Relaxed surfaces of Pt2B (R3m)

Miller indices refer to the conventional cell with roughly a = 2.9 Å, c = 15.4 Å. A slab's termination, or an adsorbate's site, needn't be the most stable one. Unless it was free, the lattice is the bulk crystal's, which may come from another functional.

A (10-11) slab (12 B and 24 Pt atoms), relaxed in r2SCAN with the first 12 atoms held:
36
Lattice="5.4218 0 0 -1.5838 5.6428 0 0 0 27.8006" pbc="T T F"
Pt 3.413 0.958 12.119
Pt 2.621 3.779 12.119
Pt 0.791 0.222 12.566
Pt -0.001 3.043 12.566
B 1.833 2.036 13.178
B 1.041 4.858 13.178
Pt 3.413 2.48 14.623
Pt 2.621 5.301 14.623
Pt 0.791 1.744 15.07
Pt -0.001 4.565 15.07
B 2.625 0.737 15.682
B 1.833 3.558 15.682
B 0.129 4.631 7.062
Pt 2.692 0.775 7.318
Pt 1.882 3.595 7.341
Pt -0.797 2.879 7.659
Pt -1.574 5.627 7.661
B 1.009 1.819 8.021
Pt 2.687 2.268 9.692
Pt 1.901 5.111 9.681
Pt 0.046 1.542 10.064
Pt -0.778 4.342 10.152
B 1.053 3.373 10.647
B 1.86 0.492 10.65
Pt 4.224 1.183 17.176
Pt 3.432 4.005 17.173
Pt 1.61 0.471 17.578
Pt 0.818 3.287 17.578
B 2.652 2.272 18.169
B 1.86 5.093 18.169
Pt 2.674 2.281 20.247
Pt 1.882 5.102 20.247
Pt 0.753 0.228 20.284
Pt -0.038 3.05 20.285
B 4.458 1.264 20.368
B 3.667 4.086 20.369

A (01-12) slab (7 B and 14 Pt atoms), relaxed in r2SCAN with the first 9 atoms held:
21
Lattice="2.9304 0 0 0 5.4218 0 0 0 29.9193" pbc="T T F"
Pt 0 3.837 11.932
Pt 0 1.037 12.793
B 1.465 4.879 13.165
Pt 1.465 3.045 14.343
Pt 1.465 0.245 15.204
B 0 4.087 15.576
Pt 0 2.253 16.754
Pt 0 4.875 17.616
B 1.465 3.295 17.987
B 1.465 1.234 7.398
Pt 0 5.227 7.394
Pt 0 2.566 7.952
Pt 1.465 4.491 9.624
Pt 1.465 1.794 10.416
B 0 0.255 10.698
Pt 1.465 1.428 19.238
Pt 1.465 4.087 20.015
B 0 2.506 20.346
Pt 0 2.429 22.404
Pt 0 5.058 22.356
B 1.465 0.994 22.55

A (0001) slab (3 B and 6 Pt atoms), relaxed in r2SCAN with the first 3 atoms held:
9
Lattice="2.9304 0 0 -1.4652 2.5378 0 0 0 27.282" pbc="T T F"
Pt 0 1.692 12.261
B 1.465 0.846 13.636
Pt 0 1.692 15.021
Pt 0 0 7.073
B 0 1.692 8.424
Pt 0 0 9.877
Pt 1.465 0.846 17.405
B 0 0 18.858
Pt 1.465 0.846 20.215

A (02-21) slab (20 B and 40 Pt atoms), relaxed in r2SCAN with the first 20 atoms held:
60
Lattice="5.8608 0 0 -1.4652 10.3368 0 0 0 26.5575" pbc="T T F"
Pt 0 7.606 11.13
Pt 2.93 7.606 11.13
B 1.465 6.157 11.86
B 4.396 6.157 11.86
Pt 1.465 9.92 12.169
Pt 4.396 9.92 12.169
Pt 0 2.334 12.394
Pt 2.93 2.334 12.394
B 1.465 0.884 13.124
B 4.396 0.884 13.124
Pt 1.465 4.648 13.433
Pt 4.396 4.648 13.433
Pt 1.465 7.399 13.659
Pt 4.396 7.399 13.659
B 0 5.949 14.389
B 2.93 5.949 14.389
Pt 0 9.713 14.698
Pt 2.93 9.713 14.698
Pt 1.465 2.126 14.924
Pt 4.396 2.126 14.924
B 1.475 1.366 7.069
Pt -1.447 10.287 7.415
Pt 1.456 10.292 7.422
Pt 2.912 2.786 7.54
Pt 0.036 2.766 7.552
B 4.399 1.34 7.922
B 0.002 6.468 8.085
Pt 1.443 5.044 8.49
Pt 4.426 5.041 8.516
Pt 1.465 7.821 8.569
Pt 4.4 7.82 8.575
B 2.93 6.417 9.177
Pt 0.003 10.036 9.771
Pt 2.938 10.078 9.758
Pt 4.389 2.522 9.92
Pt 1.474 2.577 9.967
B 0.047 1.092 10.572
B 2.888 1.091 10.576
Pt 2.932 4.858 10.937
Pt -0.004 4.829 10.983
B 0.001 0.658 15.69
B 2.929 0.659 15.691
Pt 2.933 4.455 15.944
Pt 0.004 4.457 15.954
Pt 0.003 7.237 16.146
Pt 2.933 7.236 16.14
B 1.469 5.748 16.863
B 4.397 5.746 16.864
Pt 1.464 9.51 17.477
Pt 4.397 9.508 17.475
Pt 0.001 1.925 17.559
Pt 2.932 1.924 17.56
B 1.465 0.524 17.964
B 4.398 0.523 17.961
Pt 1.468 4.259 18.513
Pt 4.4 4.259 18.516
Pt 1.469 7.001 18.614
Pt 4.398 6.999 18.615
B 0.004 5.614 19.109
B 2.933 5.612 19.105
